Relaxed surfaces of GaFe7Co4 (P4/mmm)

Miller indices refer to the conventional cell with roughly a = 4.0 Å, c = 8.6 Å. A slab's termination, or an adsorbate's site, needn't be the most stable one. Unless it was free, the lattice is the bulk crystal's, which may come from another functional.

A (100) slab with Co6Fe5Ga7 beyond the crystal's formula (Co14Fe19Ga9, net moment 72.2 μB), relaxed in r2SCAN:
42
Lattice="4.0064 0 0 0 8.6171 0 0 0 26.1592" pbc="T T F"
Ga 2.003 0 6.9
Ga 2.003 2.74 6.981
Ga 2.003 5.877 6.981
Co 0 1.402 7.052
Co 0 7.215 7.052
Fe 0 4.309 7.161
Fe 0 2.777 9.031
Fe 2.003 4.309 9.024
Fe 0 5.841 9.031
Ga 0 0 9.095
Co 2.003 1.436 9.138
Co 2.003 7.181 9.138
Fe 0 4.309 11.045
Fe 2.003 0 11.091
Co 0 1.476 11.09
Fe 2.003 2.851 11.062
Fe 2.003 5.767 11.062
Co 0 7.141 11.09
Ga 0 0 13.08
Co 2.003 1.482 13.08
Fe 0 2.841 13.08
Fe 2.003 4.309 13.08
Fe 0 5.776 13.08
Co 2.003 7.135 13.08
Fe 2.003 0 15.068
Co 0 1.476 15.069
Fe 2.003 2.851 15.097
Fe 0 4.309 15.114
Fe 2.003 5.767 15.097
Co 0 7.141 15.069
Co 2.003 1.436 17.021
Co 2.003 7.181 17.021
Ga 0 0 17.064
Fe 0 2.777 17.128
Fe 2.003 4.309 17.136
Fe 0 5.841 17.128
Fe 0 4.309 18.998
Co 0 1.402 19.107
Co 0 7.215 19.107
Ga 2.003 2.74 19.179
Ga 2.003 5.877 19.179
Ga 2.003 0 19.259

A (100) slab with Co6Fe3Ga9 beyond the crystal's formula (Co14Fe17Ga11, net moment 66.6 μB), relaxed in r2SCAN:
42
Lattice="4.0064 0 0 0 8.6171 0 0 0 26.1592" pbc="T T F"
Ga 2.003 0 6.889
Ga 0 4.309 6.912
Co 0 1.402 7.016
Ga 2.003 2.724 7.022
Ga 2.003 5.893 7.022
Co 0 7.215 7.016
Ga 0 0 9.07
Co 2.003 1.443 9.111
Fe 0 2.817 9.056
Fe 2.003 4.309 9.084
Fe 0 5.8 9.056
Co 2.003 7.174 9.111
Fe 2.003 0 11.08
Co 0 1.477 11.07
Fe 2.003 2.859 11.064
Fe 0 4.309 11.071
Fe 2.003 5.758 11.064
Co 0 7.14 11.07
Ga 0 0 13.08
Co 2.003 1.471 13.08
Fe 0 2.824 13.08
Fe 2.003 4.309 13.08
Fe 0 5.793 13.08
Co 2.003 7.146 13.08
Fe 2.003 0 15.079
Co 0 1.477 15.089
Fe 2.003 2.859 15.095
Fe 0 4.309 15.088
Fe 2.003 5.758 15.095
Co 0 7.14 15.089
Co 2.003 1.443 17.048
Co 2.003 7.174 17.048
Ga 0 0 17.09
Fe 0 2.817 17.104
Fe 2.003 4.309 17.076
Fe 0 5.8 17.104
Co 0 1.402 19.143
Ga 2.003 2.724 19.137
Ga 2.003 5.893 19.137
Co 0 7.215 19.143
Ga 0 4.309 19.248
Ga 2.003 0 19.27

A (100) slab with Co6Fe6Ga6 beyond the crystal's formula (Co14Fe20Ga8, net moment 75.9 μB), relaxed in r2SCAN:
42
Lattice="4.0064 0 0 0 8.6171 0 0 0 26.1592" pbc="T T F"
Ga 0 0 7.042
Ga 0 2.767 6.993
Ga 0 5.85 6.993
Co 2.003 1.404 7.093
Fe 2.003 4.309 7.133
Co 2.003 7.214 7.093
Fe 2.003 2.822 9.035
Fe 2.003 5.795 9.035
Fe 2.003 0 9.077
Co 0 1.435 9.113
Fe 0 4.309 9.055
Co 0 7.182 9.113
Ga 0 0 11.094
Co 2.003 1.47 11.084
Fe 0 2.826 11.071
Fe 2.003 4.309 11.057
Fe 0 5.791 11.071
Co 2.003 7.147 11.084
Fe 2.003 0 13.08
Co 0 1.479 13.08
Fe 2.003 2.857 13.08
Fe 0 4.309 13.08
Fe 2.003 5.76 13.08
Co 0 7.139 13.08
Ga 0 0 15.065
Co 2.003 1.47 15.075
Fe 0 2.826 15.088
Fe 2.003 4.309 15.102
Fe 0 5.791 15.088
Co 2.003 7.147 15.075
Co 0 1.435 17.046
Co 0 7.182 17.046
Fe 2.003 0 17.082
Fe 2.003 2.822 17.124
Fe 0 4.309 17.105
Fe 2.003 5.795 17.124
Fe 2.003 4.309 19.026
Ga 0 0 19.117
Co 2.003 1.404 19.066
Co 2.003 7.214 19.066
Ga 0 2.767 19.166
Ga 0 5.85 19.166

A (100) slab with Co6Fe4Ga8 beyond the crystal's formula (Co14Fe18Ga10, net moment 70.7 μB), relaxed in r2SCAN:
42
Lattice="4.0064 0 0 0 8.6171 0 0 0 26.1592" pbc="T T F"
Ga 2.003 4.309 6.914
Ga 0 0 7.013
Ga 0 2.74 7.015
Ga 0 5.877 7.015
Co 2.003 1.401 7.058
Co 2.003 7.216 7.058
Fe 2.003 0 9.05
Co 0 1.441 9.089
Fe 2.003 2.843 9.065
Fe 0 4.309 9.088
Fe 2.003 5.775 9.065
Co 0 7.176 9.089
Ga 0 0 11.084
Co 2.003 1.472 11.068
Fe 0 2.836 11.07
Fe 2.003 4.309 11.076
Fe 0 5.781 11.07
Co 2.003 7.145 11.068
Fe 2.003 0 13.08
Co 0 1.468 13.08
Fe 2.003 2.845 13.08
Fe 0 4.309 13.08
Fe 2.003 5.772 13.08
Co 0 7.15 13.08
Ga 0 0 15.075
Co 2.003 1.472 15.092
Fe 0 2.836 15.09
Fe 2.003 4.309 15.083
Fe 0 5.781 15.09
Co 2.003 7.145 15.092
Fe 2.003 0 17.109
Co 0 1.441 17.07
Fe 2.003 2.843 17.094
Fe 0 4.309 17.071
Fe 2.003 5.775 17.094
Co 0 7.176 17.07
Ga 0 0 19.146
Co 2.003 1.401 19.101
Ga 0 2.74 19.144
Ga 0 5.877 19.144
Co 2.003 7.216 19.101
Ga 2.003 4.309 19.245

A (100) slab with Co2Ga4 beyond the crystal's formula (Co14Fe21Ga7, net moment 79.2 μB), relaxed in r2SCAN:
42
Lattice="4.0064 0 0 0 8.6171 0 0 0 26.1592" pbc="T T F"
Ga 2.003 0 6.842
Ga 0 4.309 6.936
Co 0 1.451 7.124
Fe 2.003 2.747 7.084
Fe 2.003 5.87 7.084
Co 0 7.167 7.124
Fe 2.003 4.309 8.991
Ga 0 0 9.142
Co 2.003 1.461 9.092
Fe 0 2.82 9.08
Fe 0 5.797 9.08
Co 2.003 7.156 9.092
Fe 2.003 0 11.095
Co 0 1.478 11.091
Fe 2.003 2.861 11.053
Fe 0 4.309 11.063
Fe 2.003 5.756 11.053
Co 0 7.139 11.091
Ga 0 0 13.08
Co 2.003 1.482 13.08
Fe 0 2.842 13.08
Fe 2.003 4.309 13.08
Fe 0 5.776 13.08
Co 2.003 7.135 13.08
Fe 2.003 0 15.064
Co 0 1.478 15.068
Fe 2.003 2.861 15.106
Fe 0 4.309 15.096
Fe 2.003 5.756 15.106
Co 0 7.139 15.068
Ga 0 0 17.017
Co 2.003 1.461 17.068
Fe 0 2.82 17.08
Fe 0 5.797 17.08
Co 2.003 7.156 17.068
Fe 2.003 4.309 17.169
Co 0 1.451 19.035
Co 0 7.167 19.035
Fe 2.003 2.747 19.075
Fe 2.003 5.87 19.075
Ga 0 4.309 19.223
Ga 2.003 0 19.317

A (100) slab with Co2FeGa3 beyond the crystal's formula (Co14Fe22Ga6, net moment 83.1 μB), relaxed in r2SCAN:
42
Lattice="4.0064 0 0 0 8.6171 0 0 0 26.1592" pbc="T T F"
Ga 0 0 6.931
Ga 2.003 4.309 6.923
Fe 0 2.757 7.104
Fe 0 5.86 7.104
Co 2.003 1.442 7.151
Co 2.003 7.175 7.151
Fe 0 4.309 9.014
Fe 2.003 0 9.098
Co 0 1.449 9.07
Fe 2.003 2.838 9.082
Fe 2.003 5.779 9.082
Co 0 7.168 9.07
Ga 0 0 11.092
Co 2.003 1.469 11.084
Fe 0 2.836 11.064
Fe 2.003 4.309 11.071
Fe 0 5.781 11.064
Co 2.003 7.148 11.084
Fe 2.003 0 13.08
Co 0 1.475 13.08
Fe 2.003 2.856 13.08
Fe 0 4.309 13.08
Fe 2.003 5.761 13.08
Co 0 7.142 13.08
Ga 0 0 15.067
Co 2.003 1.469 15.076
Fe 0 2.836 15.096
Fe 2.003 4.309 15.088
Fe 0 5.781 15.096
Co 2.003 7.148 15.076
Fe 2.003 0 17.061
Co 0 1.449 17.089
Fe 2.003 2.838 17.078
Fe 0 4.309 17.145
Fe 2.003 5.779 17.078
Co 0 7.168 17.089
Co 2.003 1.442 19.008
Co 2.003 7.175 19.008
Fe 0 2.757 19.055
Fe 0 5.86 19.055
Ga 0 0 19.228
Ga 2.003 4.309 19.236

A (100) slab with Co2Fe11Ga5 beyond the crystal's formula (Co10Fe25Ga7, net moment 83.9 μB), relaxed in r2SCAN:
42
Lattice="4.0064 0 0 0 8.6171 0 0 0 26.1592" pbc="T T F"
Ga 0 1.518 6.66
Ga 0 7.099 6.66
Fe 0 4.309 7.036
Fe 2.003 0 7.123
Fe 2.003 2.886 7.13
Fe 2.003 5.731 7.13
Ga 0 0 9.081
Co 2.003 1.447 9.067
Fe 0 2.844 9.068
Fe 2.003 4.309 9.066
Fe 0 5.773 9.068
Co 2.003 7.171 9.067
Fe 2.003 0 11.098
Co 0 1.468 11.066
Fe 2.003 2.854 11.082
Fe 0 4.309 11.068
Fe 2.003 5.763 11.082
Co 0 7.149 11.066
Ga 0 0 13.08
Co 2.003 1.467 13.08
Fe 0 2.83 13.08
Fe 2.003 4.309 13.08
Fe 0 5.787 13.08
Co 2.003 7.15 13.08
Fe 2.003 0 15.061
Co 0 1.468 15.093
Fe 2.003 2.854 15.077
Fe 0 4.309 15.091
Fe 2.003 5.763 15.077
Co 0 7.149 15.093
Ga 0 0 17.078
Co 2.003 1.447 17.093
Fe 0 2.844 17.091
Fe 2.003 4.309 17.093
Fe 0 5.773 17.091
Co 2.003 7.171 17.093
Fe 2.003 0 19.037
Fe 2.003 2.886 19.029
Fe 2.003 5.731 19.029
Fe 0 4.309 19.124
Ga 0 1.518 19.499
Ga 0 7.099 19.499

A (100) slab with Co2Fe10Ga6 beyond the crystal's formula (Co10Fe24Ga8, net moment 82.5 μB), relaxed in r2SCAN:
42
Lattice="4.0064 0 0 0 8.6171 0 0 0 26.1592" pbc="T T F"
Ga 0 0 6.921
Ga 2.003 1.568 6.851
Ga 2.003 7.049 6.851
Fe 0 2.95 7.129
Fe 2.003 4.309 7.067
Fe 0 5.667 7.129
Co 0 1.446 9.031
Co 0 7.171 9.031
Fe 2.003 0 9.106
Fe 2.003 2.86 9.09
Fe 0 4.309 9.079
Fe 2.003 5.757 9.09
Ga 0 0 11.075
Co 2.003 1.456 11.063
Fe 0 2.821 11.079
Fe 2.003 4.309 11.082
Fe 0 5.797 11.079
Co 2.003 7.161 11.063
Fe 2.003 0 13.08
Co 0 1.459 13.08
Fe 2.003 2.848 13.08
Fe 0 4.309 13.08
Fe 2.003 5.769 13.08
Co 0 7.158 13.08
Ga 0 0 15.084
Co 2.003 1.456 15.096
Fe 0 2.821 15.08
Fe 2.003 4.309 15.077
Fe 0 5.797 15.08
Co 2.003 7.161 15.096
Fe 2.003 0 17.053
Co 0 1.446 17.128
Fe 2.003 2.86 17.069
Fe 0 4.309 17.08
Fe 2.003 5.757 17.069
Co 0 7.171 17.128
Fe 0 2.95 19.03
Fe 0 5.667 19.03
Fe 2.003 4.309 19.092
Ga 0 0 19.238
Ga 2.003 1.568 19.308
Ga 2.003 7.049 19.308
